Relaxed surfaces of Ti3GeN2 (P63/mmc)

Miller indices refer to the conventional cell with roughly a = 3.0 Å, c = 18.0 Å. A slab's termination, or an adsorbate's site, needn't be the most stable one. Unless it was free, the lattice is the bulk crystal's, which may come from another functional.

A (10-10) slab (8 Ge, 16 N and 24 Ti atoms), relaxed in r2SCAN with the first 24 atoms held:
48
Lattice="2.997 0 0 0 17.8942 0 0 0 27.6774" pbc="T T F"
Ge 0 4.474 6.172
Ti 1.498 2.389 7.141
Ti 1.498 6.558 7.141
N 0 1.172 7.79
N 0 7.776 7.79
Ge 1.498 4.474 8.707
Ti 1.498 0.053 8.796
Ti 1.498 8.894 8.796
N 0 10.229 9.535
N 0 16.612 9.535
Ti 0 2.398 9.589
Ti 0 6.549 9.589
N 1.498 1.225 10.426
N 1.498 7.722 10.426
Ti 1.498 11.347 10.426
Ti 1.498 15.494 10.426
Ti 0 0 11.291
Ge 0 4.474 11.291
Ti 0 8.947 11.291
Ge 0 13.421 11.291
Ti 1.498 2.4 12.156
Ti 1.498 6.547 12.156
N 1.498 10.172 12.156
N 1.498 16.669 12.156
Ti 0 11.344 13.05
Ti 0 15.498 13.05
N 0 1.251 13.078
N 0 7.696 13.078
Ti 1.498 8.971 13.855
Ge 1.498 13.421 13.882
Ti 1.498 17.87 13.855
Ge 1.498 4.474 14.198
Ti 0 2.303 14.805
Ti 0 6.644 14.805
N 0 10.171 14.751
N 0 16.671 14.751
Ti 1.498 11.361 15.596
Ti 1.498 15.48 15.596
N 1.498 1.216 15.675
N 1.498 7.731 15.675
Ti 0 9.048 16.4
Ti 0 17.793 16.4
Ge 0 13.421 16.484
N 1.498 10.151 17.409
N 1.498 16.69 17.409
Ti 0 11.356 18.058
Ti 0 15.485 18.058
Ge 1.498 13.421 19.038

A (10-10) slab with H added as an adsorbate (24 Ge, 1 H, 48 N and 72 Ti atoms), relaxed in r2SCAN with the first 72 atoms held:
145
Lattice="8.991 0 0 0 17.8942 0 0 0 27.6774" pbc="T T F"
Ge 0 4.474 6.172
Ge 2.997 4.474 6.172
Ge 5.994 4.474 6.172
Ti 1.498 2.389 7.141
Ti 4.495 2.389 7.141
Ti 7.492 2.389 7.141
Ti 1.498 6.558 7.141
Ti 4.495 6.558 7.141
Ti 7.492 6.558 7.141
N 0 1.172 7.79
N 2.997 1.172 7.79
N 5.994 1.172 7.79
N 0 7.776 7.79
N 2.997 7.776 7.79
N 5.994 7.776 7.79
Ge 1.498 4.474 8.707
Ge 4.495 4.474 8.707
Ge 7.492 4.474 8.707
Ti 1.498 0.053 8.796
Ti 4.495 0.053 8.796
Ti 7.492 0.053 8.796
Ti 1.498 8.894 8.796
Ti 4.495 8.894 8.796
Ti 7.492 8.894 8.796
N 0 10.229 9.535
N 2.997 10.229 9.535
N 5.994 10.229 9.535
N 0 16.612 9.535
N 2.997 16.612 9.535
N 5.994 16.612 9.535
Ti 0 2.398 9.589
Ti 2.997 2.398 9.589
Ti 5.994 2.398 9.589
Ti 0 6.549 9.589
Ti 2.997 6.549 9.589
Ti 5.994 6.549 9.589
N 1.498 1.225 10.426
N 4.495 1.225 10.426
N 7.492 1.225 10.426
N 1.498 7.722 10.426
N 4.495 7.722 10.426
N 7.492 7.722 10.426
Ti 1.498 11.347 10.426
Ti 4.495 11.347 10.426
Ti 7.492 11.347 10.426
Ti 1.498 15.494 10.426
Ti 4.495 15.494 10.426
Ti 7.492 15.494 10.426
Ti 0 0 11.291
Ti 2.997 0 11.291
Ti 5.994 0 11.291
Ge 0 4.474 11.291
Ge 2.997 4.474 11.291
Ge 5.994 4.474 11.291
Ti 0 8.947 11.291
Ti 2.997 8.947 11.291
Ti 5.994 8.947 11.291
Ge 0 13.421 11.291
Ge 2.997 13.421 11.291
Ge 5.994 13.421 11.291
Ti 1.498 2.4 12.156
Ti 4.495 2.4 12.156
Ti 7.492 2.4 12.156
Ti 1.498 6.547 12.156
Ti 4.495 6.547 12.156
Ti 7.492 6.547 12.156
N 1.498 10.172 12.156
N 4.495 10.172 12.156
N 7.492 10.172 12.156
N 1.498 16.669 12.156
N 4.495 16.669 12.156
N 7.492 16.669 12.156
Ti 0 11.342 13.05
Ti 2.997 11.342 13.05
Ti 5.994 11.338 13.047
Ti 5.994 15.501 13.048
N 0 1.248 13.075
N 2.997 1.248 13.075
N 5.994 1.25 13.076
N 2.999 7.699 13.077
N 5.994 7.697 13.08
N 8.989 7.699 13.077
Ti 0.001 15.496 13.052
Ti 2.996 15.496 13.052
Ti 1.498 8.973 13.855
Ti 4.498 8.978 13.862
Ti 7.49 8.978 13.862
Ge 1.498 13.422 13.893
Ge 4.497 13.417 13.883
Ge 7.491 13.417 13.883
Ti 1.498 17.866 13.853
Ti 4.497 17.867 13.855
Ti 7.491 17.867 13.855
Ge 1.498 4.473 14.181
Ge 4.499 4.473 14.186
Ge 7.489 4.473 14.186
Ti -0.001 2.304 14.796
Ti 2.998 2.304 14.796
Ti 5.994 2.301 14.801
Ti 2.999 6.637 14.794
Ti 5.994 6.643 14.801
Ti 8.989 6.637 14.794
N 0.002 10.182 14.757
N 2.995 10.182 14.757
N 5.994 10.184 14.761
N 0.004 16.663 14.752
N 2.993 16.663 14.752
N 5.994 16.662 14.752
Ti 1.498 11.379 15.61
Ti 4.495 11.36 15.612
Ti 7.492 11.36 15.612
Ti 1.498 15.459 15.617
Ti 4.491 15.47 15.599
Ti 7.497 15.47 15.599
N 1.498 1.22 15.668
N 4.496 1.215 15.672
N 7.492 1.215 15.672
N 1.498 7.729 15.654
N 4.499 7.731 15.676
N 7.489 7.731 15.676
Ti 3.004 9.045 16.385
Ti 5.994 9.046 16.406
Ti 8.984 9.045 16.385
Ti 0 17.802 16.388
Ti 2.997 17.802 16.388
Ti 5.994 17.785 16.4
Ge 5.994 13.406 16.457
Ge 3.014 13.388 16.589
Ge 8.974 13.388 16.589
N 1.498 10.122 17.286
N 4.474 10.166 17.43
N 7.514 10.166 17.43
N 1.498 16.721 17.405
N 4.505 16.69 17.407
N 7.483 16.69 17.407
Ti 5.994 11.382 18.048
Ti 5.994 15.437 18.026
Ti 0.004 15.542 18.07
Ti 2.993 15.542 18.07
Ti 0.111 11.246 18.23
Ti 2.886 11.246 18.23
Ge 4.346 13.407 19.053
Ge 7.642 13.407 19.053
Ge 1.498 13.507 19.074
H 1.498 10.815 19.518

A (10-10) slab with H added as an adsorbate (24 Ge, 1 H, 48 N and 72 Ti atoms), relaxed in r2SCAN with the first 72 atoms held:
145
Lattice="8.991 0 0 0 17.8942 0 0 0 27.6774" pbc="T T F"
Ge 0 4.474 6.172
Ge 2.997 4.474 6.172
Ge 5.994 4.474 6.172
Ti 1.498 2.389 7.141
Ti 4.495 2.389 7.141
Ti 7.492 2.389 7.141
Ti 1.498 6.558 7.141
Ti 4.495 6.558 7.141
Ti 7.492 6.558 7.141
N 0 1.172 7.79
N 2.997 1.172 7.79
N 5.994 1.172 7.79
N 0 7.776 7.79
N 2.997 7.776 7.79
N 5.994 7.776 7.79
Ge 1.498 4.474 8.707
Ge 4.495 4.474 8.707
Ge 7.492 4.474 8.707
Ti 1.498 0.053 8.796
Ti 4.495 0.053 8.796
Ti 7.492 0.053 8.796
Ti 1.498 8.894 8.796
Ti 4.495 8.894 8.796
Ti 7.492 8.894 8.796
N 0 10.229 9.535
N 2.997 10.229 9.535
N 5.994 10.229 9.535
N 0 16.612 9.535
N 2.997 16.612 9.535
N 5.994 16.612 9.535
Ti 0 2.398 9.589
Ti 2.997 2.398 9.589
Ti 5.994 2.398 9.589
Ti 0 6.549 9.589
Ti 2.997 6.549 9.589
Ti 5.994 6.549 9.589
N 1.498 1.225 10.426
N 4.495 1.225 10.426
N 7.492 1.225 10.426
N 1.498 7.722 10.426
N 4.495 7.722 10.426
N 7.492 7.722 10.426
Ti 1.498 11.347 10.426
Ti 4.495 11.347 10.426
Ti 7.492 11.347 10.426
Ti 1.498 15.494 10.426
Ti 4.495 15.494 10.426
Ti 7.492 15.494 10.426
Ti 0 0 11.291
Ti 2.997 0 11.291
Ti 5.994 0 11.291
Ge 0 4.474 11.291
Ge 2.997 4.474 11.291
Ge 5.994 4.474 11.291
Ti 0 8.947 11.291
Ti 2.997 8.947 11.291
Ti 5.994 8.947 11.291
Ge 0 13.421 11.291
Ge 2.997 13.421 11.291
Ge 5.994 13.421 11.291
Ti 1.498 2.4 12.156
Ti 4.495 2.4 12.156
Ti 7.492 2.4 12.156
Ti 1.498 6.547 12.156
Ti 4.495 6.547 12.156
Ti 7.492 6.547 12.156
N 1.498 10.172 12.156
N 4.495 10.172 12.156
N 7.492 10.172 12.156
N 1.498 16.669 12.156
N 4.495 16.669 12.156
N 7.492 16.669 12.156
Ti 0 11.341 13.041
Ti 2.997 11.341 13.041
Ti 5.994 11.341 13.04
Ti 0 15.501 13.041
Ti 2.997 15.501 13.041
Ti 5.994 15.5 13.04
N 0 1.253 13.079
N 2.997 1.253 13.079
N 5.994 1.254 13.078
N 0 7.694 13.079
N 2.997 7.694 13.079
N 5.994 7.693 13.078
Ti 1.498 8.971 13.857
Ti 4.496 8.97 13.856
Ti 7.492 8.97 13.856
Ge 1.498 13.421 13.888
Ge 4.495 13.421 13.873
Ge 7.493 13.421 13.873
Ti 1.498 17.87 13.857
Ti 4.496 17.871 13.856
Ti 7.492 17.871 13.856
Ge 1.498 4.474 14.204
Ge 4.494 4.474 14.203
Ge 7.494 4.474 14.203
N 0.002 10.175 14.747
N 2.995 10.175 14.747
N 5.994 10.168 14.744
N 0.002 16.667 14.747
N 2.995 16.667 14.747
N 5.994 16.674 14.744
Ti 0 2.3 14.809
Ti 2.997 2.3 14.809
Ti 5.994 2.3 14.809
Ti 0 6.647 14.809
Ti 2.997 6.647 14.809
Ti 5.994 6.647 14.809
Ti 1.498 11.375 15.594
Ti 4.498 11.353 15.576
Ti 7.49 11.353 15.576
Ti 1.498 15.467 15.594
Ti 4.498 15.488 15.576
Ti 7.49 15.488 15.576
N 1.498 1.206 15.682
N 4.495 1.208 15.679
N 7.493 1.208 15.679
N 1.498 7.741 15.682
N 4.495 7.739 15.679
N 7.493 7.739 15.679
Ti 0.001 9.062 16.402
Ti 2.996 9.062 16.402
Ti 5.994 9.059 16.407
Ti 0.001 17.779 16.402
Ti 2.996 17.779 16.402
Ti 5.994 17.782 16.407
Ge 3.016 13.421 16.458
Ge 5.994 13.421 16.456
Ge 8.972 13.421 16.458
N 1.498 10.187 17.395
N 4.49 10.169 17.411
N 7.498 10.169 17.411
N 1.498 16.654 17.395
N 4.49 16.672 17.411
N 7.498 16.672 17.411
Ti 0.004 11.4 18.043
Ti 2.993 11.4 18.043
Ti 5.994 11.379 18.047
Ti 0.004 15.441 18.043
Ti 2.993 15.441 18.043
Ti 5.994 15.462 18.047
Ge 4.462 13.421 19.019
Ge 7.526 13.421 19.019
Ge 1.498 13.421 19.427
H 1.498 13.421 20.987

A (10-10) slab with H added as an adsorbate (24 Ge, 1 H, 48 N and 72 Ti atoms), relaxed in r2SCAN with the first 72 atoms held:
145
Lattice="8.991 0 0 0 17.8942 0 0 0 27.6774" pbc="T T F"
Ge 0 4.474 6.172
Ge 2.997 4.474 6.172
Ge 5.994 4.474 6.172
Ti 1.498 2.389 7.141
Ti 4.495 2.389 7.141
Ti 7.492 2.389 7.141
Ti 1.498 6.558 7.141
Ti 4.495 6.558 7.141
Ti 7.492 6.558 7.141
N 0 1.172 7.79
N 2.997 1.172 7.79
N 5.994 1.172 7.79
N 0 7.776 7.79
N 2.997 7.776 7.79
N 5.994 7.776 7.79
Ge 1.498 4.474 8.707
Ge 4.495 4.474 8.707
Ge 7.492 4.474 8.707
Ti 1.498 0.053 8.796
Ti 4.495 0.053 8.796
Ti 7.492 0.053 8.796
Ti 1.498 8.894 8.796
Ti 4.495 8.894 8.796
Ti 7.492 8.894 8.796
N 0 10.229 9.535
N 2.997 10.229 9.535
N 5.994 10.229 9.535
N 0 16.612 9.535
N 2.997 16.612 9.535
N 5.994 16.612 9.535
Ti 0 2.398 9.589
Ti 2.997 2.398 9.589
Ti 5.994 2.398 9.589
Ti 0 6.549 9.589
Ti 2.997 6.549 9.589
Ti 5.994 6.549 9.589
N 1.498 1.225 10.426
N 4.495 1.225 10.426
N 7.492 1.225 10.426
N 1.498 7.722 10.426
N 4.495 7.722 10.426
N 7.492 7.722 10.426
Ti 1.498 11.347 10.426
Ti 4.495 11.347 10.426
Ti 7.492 11.347 10.426
Ti 1.498 15.494 10.426
Ti 4.495 15.494 10.426
Ti 7.492 15.494 10.426
Ti 0 0 11.291
Ti 2.997 0 11.291
Ti 5.994 0 11.291
Ge 0 4.474 11.291
Ge 2.997 4.474 11.291
Ge 5.994 4.474 11.291
Ti 0 8.947 11.291
Ti 2.997 8.947 11.291
Ti 5.994 8.947 11.291
Ge 0 13.421 11.291
Ge 2.997 13.421 11.291
Ge 5.994 13.421 11.291
Ti 1.498 2.4 12.156
Ti 4.495 2.4 12.156
Ti 7.492 2.4 12.156
Ti 1.498 6.547 12.156
Ti 4.495 6.547 12.156
Ti 7.492 6.547 12.156
N 1.498 10.172 12.156
N 4.495 10.172 12.156
N 7.492 10.172 12.156
N 1.498 16.669 12.156
N 4.495 16.669 12.156
N 7.492 16.669 12.156
Ti 0 11.346 13.049
Ti 2.996 11.342 13.045
Ti 5.995 11.342 13.045
Ti 2.998 15.5 13.043
Ti 5.993 15.5 13.043
N 0 1.25 13.079
N 2.997 1.25 13.079
N 5.994 1.25 13.079
N 0 7.696 13.076
N 2.997 7.697 13.077
N 5.994 7.696 13.077
Ti 0 15.5 13.05
Ti 1.499 8.974 13.855
Ti 4.496 8.974 13.856
Ti 7.492 8.973 13.855
Ge 1.496 13.422 13.891
Ge 4.496 13.421 13.876
Ge 7.495 13.422 13.89
Ti 1.497 17.866 13.859
Ti 4.496 17.864 13.863
Ti 7.493 17.866 13.86
Ge 1.501 4.474 14.189
Ge 4.495 4.476 14.192
Ge 7.49 4.474 14.189
N 0 10.173 14.75
N 2.992 16.664 14.749
N 5.999 16.664 14.749
Ti 0 2.307 14.8
Ti 2.997 2.303 14.802
Ti 5.994 2.303 14.802
Ti 0 6.643 14.8
Ti 2.998 6.645 14.802
Ti 5.994 6.645 14.802
N 2.994 10.176 14.75
N 5.998 10.176 14.75
N 0 16.667 14.76
Ti 1.494 11.369 15.598
Ti 4.496 11.364 15.586
Ti 7.497 11.368 15.597
Ti 1.501 15.476 15.6
Ti 4.496 15.48 15.587
Ti 7.49 15.477 15.599
N 1.5 1.216 15.671
N 4.496 1.219 15.675
N 7.491 1.216 15.672
N 1.499 7.732 15.673
N 4.496 7.735 15.675
N 7.492 7.732 15.673
Ti 0 9.043 16.394
Ti 2.997 9.052 16.398
Ti 5.994 9.052 16.398
Ti 0 17.803 16.403
Ti 2.995 17.792 16.397
Ti 5.996 17.793 16.397
Ge 2.993 13.427 16.476
Ge 6 13.426 16.473
Ge -0.001 13.46 16.585
N 1.501 10.148 17.406
N 7.49 10.148 17.405
N 4.496 10.162 17.406
N 1.502 16.692 17.387
N 4.495 16.682 17.404
N 7.489 16.693 17.389
Ti 2.992 11.369 18.046
Ti 5.999 11.372 18.044
Ti 0 11.324 18.075
Ti 2.987 15.477 18.054
Ti 6.002 15.475 18.05
Ti 0.001 15.645 18.251
Ge 4.493 13.42 19.01
Ge 1.435 13.421 19.061
Ge 7.559 13.422 19.061
H 0.02 16.513 19.767

A (10-10) slab with OH added as an adsorbate (24 Ge, 1 H, 48 N, 1 O and 72 Ti atoms), relaxed in r2SCAN with the first 72 atoms held:
146
Lattice="8.991 0 0 0 17.8942 0 0 0 27.6774" pbc="T T F"
Ge 0 4.474 6.172
Ge 2.997 4.474 6.172
Ge 5.994 4.474 6.172
Ti 1.498 2.389 7.141
Ti 4.495 2.389 7.141
Ti 7.492 2.389 7.141
Ti 1.498 6.558 7.141
Ti 4.495 6.558 7.141
Ti 7.492 6.558 7.141
N 0 1.172 7.79
N 2.997 1.172 7.79
N 5.994 1.172 7.79
N 0 7.776 7.79
N 2.997 7.776 7.79
N 5.994 7.776 7.79
Ge 1.498 4.474 8.707
Ge 4.495 4.474 8.707
Ge 7.492 4.474 8.707
Ti 1.498 0.053 8.796
Ti 4.495 0.053 8.796
Ti 7.492 0.053 8.796
Ti 1.498 8.894 8.796
Ti 4.495 8.894 8.796
Ti 7.492 8.894 8.796
N 0 10.229 9.535
N 2.997 10.229 9.535
N 5.994 10.229 9.535
N 0 16.612 9.535
N 2.997 16.612 9.535
N 5.994 16.612 9.535
Ti 0 2.398 9.589
Ti 2.997 2.398 9.589
Ti 5.994 2.398 9.589
Ti 0 6.549 9.589
Ti 2.997 6.549 9.589
Ti 5.994 6.549 9.589
N 1.498 1.225 10.426
N 4.495 1.225 10.426
N 7.492 1.225 10.426
N 1.498 7.722 10.426
N 4.495 7.722 10.426
N 7.492 7.722 10.426
Ti 1.498 11.347 10.426
Ti 4.495 11.347 10.426
Ti 7.492 11.347 10.426
Ti 1.498 15.494 10.426
Ti 4.495 15.494 10.426
Ti 7.492 15.494 10.426
Ti 0 0 11.291
Ti 2.997 0 11.291
Ti 5.994 0 11.291
Ge 0 4.474 11.291
Ge 2.997 4.474 11.291
Ge 5.994 4.474 11.291
Ti 0 8.947 11.291
Ti 2.997 8.947 11.291
Ti 5.994 8.947 11.291
Ge 0 13.421 11.291
Ge 2.997 13.421 11.291
Ge 5.994 13.421 11.291
Ti 1.498 2.4 12.156
Ti 4.495 2.4 12.156
Ti 7.492 2.4 12.156
Ti 1.498 6.547 12.156
Ti 4.495 6.547 12.156
Ti 7.492 6.547 12.156
N 1.498 10.172 12.156
N 4.495 10.172 12.156
N 7.492 10.172 12.156
N 1.498 16.669 12.156
N 4.495 16.669 12.156
N 7.492 16.669 12.156
Ti 5.994 11.34 13.05
N 2.999 1.247 13.076
N 5.994 1.249 13.081
N 8.989 1.247 13.076
N 0 7.699 13.074
N 2.997 7.699 13.074
N 5.994 7.698 13.076
Ti 0.001 11.345 13.052
Ti 2.996 11.345 13.052
Ti 2.998 15.499 13.054
Ti 5.994 15.503 13.053
Ti 8.99 15.499 13.054
Ti 1.498 8.975 13.852
Ti 4.496 8.974 13.855
Ti 7.492 8.974 13.855
Ge 1.498 13.418 13.891
Ge 4.497 13.424 13.889
Ge 7.491 13.424 13.889
Ti 1.498 17.869 13.853
Ti 4.498 17.862 13.862
Ti 7.49 17.862 13.862
Ge 1.498 4.474 14.178
Ge 4.5 4.474 14.182
Ge 7.488 4.474 14.182
Ti 2.999 2.313 14.789
Ti 5.994 2.303 14.802
Ti 8.989 2.313 14.789
Ti 2.998 6.642 14.793
Ti 5.994 6.644 14.799
Ti 8.99 6.642 14.793
N 0.005 10.178 14.752
N 2.992 10.178 14.752
N 5.994 10.18 14.752
N 0.002 16.659 14.759
N 2.995 16.659 14.759
N 5.994 16.66 14.765
N 1.498 1.219 15.646
Ti 1.498 11.382 15.618
Ti 4.49 11.371 15.603
Ti 7.497 11.371 15.603
Ti 1.498 15.46 15.616
Ti 4.496 15.482 15.622
Ti 7.492 15.482 15.622
N 4.501 1.218 15.676
N 7.487 1.218 15.676
N 1.498 7.724 15.665
N 4.496 7.729 15.67
N 7.492 7.729 15.67
Ti 0 9.035 16.385
Ti 2.997 9.035 16.385
Ti 5.994 9.054 16.397
Ti 3.005 17.801 16.378
Ti 5.994 17.795 16.41
Ti 8.983 17.801 16.378
Ge 5.994 13.434 16.463
Ge 3.016 13.453 16.606
Ge 8.972 13.453 16.606
N 1.498 16.73 17.256
N 1.498 10.11 17.403
N 4.507 10.145 17.408
N 7.481 10.145 17.408
N 4.471 16.676 17.437
N 7.517 16.676 17.437
Ti 5.994 11.398 18.025
Ti 0.007 11.283 18.071
Ti 2.99 11.283 18.071
Ti 5.994 15.459 18.054
Ti 0.112 15.633 18.265
Ti 2.885 15.633 18.265
Ge 1.498 13.294 19.095
Ge 4.325 13.436 19.054
Ge 7.663 13.436 19.054
O 1.498 16.319 19.677
H 1.498 15.839 20.511

A (10-10) slab with OH added as an adsorbate (24 Ge, 1 H, 48 N, 1 O and 72 Ti atoms), relaxed in r2SCAN with the first 72 atoms held:
146
Lattice="8.991 0 0 0 17.8942 0 0 0 27.6774" pbc="T T F"
Ge 0 4.474 6.172
Ge 2.997 4.474 6.172
Ge 5.994 4.474 6.172
Ti 1.498 2.389 7.141
Ti 4.495 2.389 7.141
Ti 7.492 2.389 7.141
Ti 1.498 6.558 7.141
Ti 4.495 6.558 7.141
Ti 7.492 6.558 7.141
N 0 1.172 7.79
N 2.997 1.172 7.79
N 5.994 1.172 7.79
N 0 7.776 7.79
N 2.997 7.776 7.79
N 5.994 7.776 7.79
Ge 1.498 4.474 8.707
Ge 4.495 4.474 8.707
Ge 7.492 4.474 8.707
Ti 1.498 0.053 8.796
Ti 4.495 0.053 8.796
Ti 7.492 0.053 8.796
Ti 1.498 8.894 8.796
Ti 4.495 8.894 8.796
Ti 7.492 8.894 8.796
N 0 10.229 9.535
N 2.997 10.229 9.535
N 5.994 10.229 9.535
N 0 16.612 9.535
N 2.997 16.612 9.535
N 5.994 16.612 9.535
Ti 0 2.398 9.589
Ti 2.997 2.398 9.589
Ti 5.994 2.398 9.589
Ti 0 6.549 9.589
Ti 2.997 6.549 9.589
Ti 5.994 6.549 9.589
N 1.498 1.225 10.426
N 4.495 1.225 10.426
N 7.492 1.225 10.426
N 1.498 7.722 10.426
N 4.495 7.722 10.426
N 7.492 7.722 10.426
Ti 1.498 11.347 10.426
Ti 4.495 11.347 10.426
Ti 7.492 11.347 10.426
Ti 1.498 15.494 10.426
Ti 4.495 15.494 10.426
Ti 7.492 15.494 10.426
Ti 0 0 11.291
Ti 2.997 0 11.291
Ti 5.994 0 11.291
Ge 0 4.474 11.291
Ge 2.997 4.474 11.291
Ge 5.994 4.474 11.291
Ti 0 8.947 11.291
Ti 2.997 8.947 11.291
Ti 5.994 8.947 11.291
Ge 0 13.421 11.291
Ge 2.997 13.421 11.291
Ge 5.994 13.421 11.291
Ti 1.498 2.4 12.156
Ti 4.495 2.4 12.156
Ti 7.492 2.4 12.156
Ti 1.498 6.547 12.156
Ti 4.495 6.547 12.156
Ti 7.492 6.547 12.156
N 1.498 10.172 12.156
N 4.495 10.172 12.156
N 7.492 10.172 12.156
N 1.498 16.669 12.156
N 4.495 16.669 12.156
N 7.492 16.669 12.156
Ti 2.997 11.341 13.045
Ti 5.994 11.341 13.045
Ti 0 15.495 13.049
Ti 2.995 15.499 13.045
Ti 5.996 15.499 13.045
N 0 1.25 13.075
N 2.997 1.25 13.077
N 5.994 1.25 13.077
N 0 7.698 13.08
N 2.997 7.698 13.079
N 5.994 7.698 13.079
Ti 0 11.34 13.056
Ti 1.497 8.977 13.861
Ti 4.495 8.979 13.863
Ti 7.494 8.976 13.861
Ge 1.495 13.42 13.895
Ge 4.496 13.419 13.876
Ge 7.496 13.42 13.895
Ti 1.499 17.866 13.855
Ti 4.495 17.866 13.857
Ti 7.492 17.866 13.855
Ge 1.503 4.474 14.187
Ge 4.495 4.471 14.194
Ge 7.488 4.474 14.187
N 0 16.668 14.748
Ti 0 2.303 14.799
Ti 2.998 2.3 14.802
Ti 5.993 2.3 14.802
Ti 0 6.64 14.8
Ti 2.997 6.645 14.8
Ti 5.994 6.645 14.8
N 0 10.178 14.763
N 2.99 10.179 14.752
N 6.001 10.178 14.752
N 2.991 16.662 14.751
N 6 16.662 14.751
Ti 1.502 11.368 15.61
Ti 4.496 11.362 15.585
Ti 7.489 11.367 15.609
Ti 1.489 15.47 15.602
Ti 4.495 15.475 15.585
Ti 7.501 15.471 15.601
N 1.499 1.215 15.672
N 4.495 1.21 15.676
N 7.492 1.215 15.673
N 1.5 7.734 15.666
N 4.495 7.731 15.679
N 7.492 7.733 15.667
Ti 2.998 9.05 16.395
Ti 5.993 9.049 16.395
Ti 0 9.052 16.401
Ti 0 17.8 16.392
Ti 2.996 17.785 16.4
Ti 5.994 17.785 16.4
Ge 2.984 13.415 16.463
Ge 6.008 13.415 16.463
Ge 8.987 13.364 16.647
N 1.498 10.156 17.382
N 4.495 10.166 17.405
N 7.492 10.156 17.381
N 1.503 16.696 17.407
N 4.495 16.673 17.408
N 7.488 16.697 17.407
Ti 2.984 11.378 18.036
Ti 6.007 11.377 18.034
Ti 2.988 15.461 18.041
Ti 6.003 15.462 18.04
Ti 0 15.538 18.082
Ti 0 11.085 18.42
Ge 4.498 13.415 18.979
Ge 1.374 13.422 19.086
Ge 7.614 13.424 19.088
O 8.989 10.19 20.023
H 8.978 10.552 20.91
